Relaxed structures from a DFT study of one Ag atom on free-standing graphene with a single C vacancy, at 4% biaxial tension

They can include metastable forms and reference structures, such as a clean host or a free molecule. Learned potentials proposed many of the starting structures, and made any amorphous part.

A slab (AgC71, net moment 1 μB), relaxed in r2SCAN+rVV10:
72
Lattice="15.3176 0 0 -7.6588 13.2655 0 0 0 14" pbc="T T F"
C 2.603 0.001 6.33
C 5.128 0.003 6.291
C 7.656 0.001 6.286
C 2.576 1.498 6.321
C 5.118 1.478 6.291
C 7.659 1.474 6.287
C 10.202 1.472 6.294
C 12.753 1.48 6.34
C 3.838 2.22 6.297
C 6.386 2.214 6.288
C 8.934 2.212 6.289
C 11.488 2.21 6.305
C 1.303 2.289 6.348
C -1.29 3.735 6.305
C 1.297 3.747 6.299
C 3.838 3.7 6.29
C 6.386 3.687 6.288
C 8.934 3.685 6.289
C 11.484 3.692 6.294
C -2.566 4.447 6.29
C 5.11 4.425 6.287
C 7.66 4.42 6.288
C 10.21 4.421 6.289
C 0.001 4.458 6.297
C 2.568 4.455 6.286
C -2.559 5.91 6.285
C -0.002 5.919 6.286
C 2.556 5.913 6.282
C 5.105 5.895 6.285
C 7.658 5.89 6.288
C 10.211 5.894 6.287
C -1.281 6.646 6.284
C 1.274 6.646 6.283
C 3.827 6.633 6.283
C 6.381 6.626 6.286
C 8.933 6.626 6.288
C 11.485 6.634 6.286
C -3.826 8.099 6.286
C -1.279 8.112 6.285
C 1.268 8.11 6.283
C 3.815 8.094 6.282
C 6.373 8.09 6.289
C 8.937 8.092 6.29
C -2.552 8.842 6.286
C -0.006 8.846 6.284
C 2.54 8.838 6.283
C 5.084 8.812 6.285
C 7.654 8.831 6.296
C 10.219 8.822 6.29
C -5.082 10.283 6.301
C -2.545 10.312 6.288
C -0.006 10.316 6.285
C 2.531 10.307 6.285
C 5.061 10.267 6.298
C 7.649 10.284 6.32
C -3.814 11.044 6.297
C 3.797 11.034 6.297
C 6.327 10.991 6.347
C 8.959 11.009 6.329
C -1.275 11.054 6.286
C 1.262 11.051 6.284
C -3.788 12.523 6.301
C -1.269 12.527 6.287
C 1.26 12.525 6.285
C 3.778 12.514 6.304
C 2.524 13.263 6.29
C -1.288 2.27 6.356
C -6.207 12.426 6.397
C 5.049 13.244 6.355
C 0.02 1.707 6.47
C 6.19 12.393 6.469
Ag -7.621 13.243 7.718
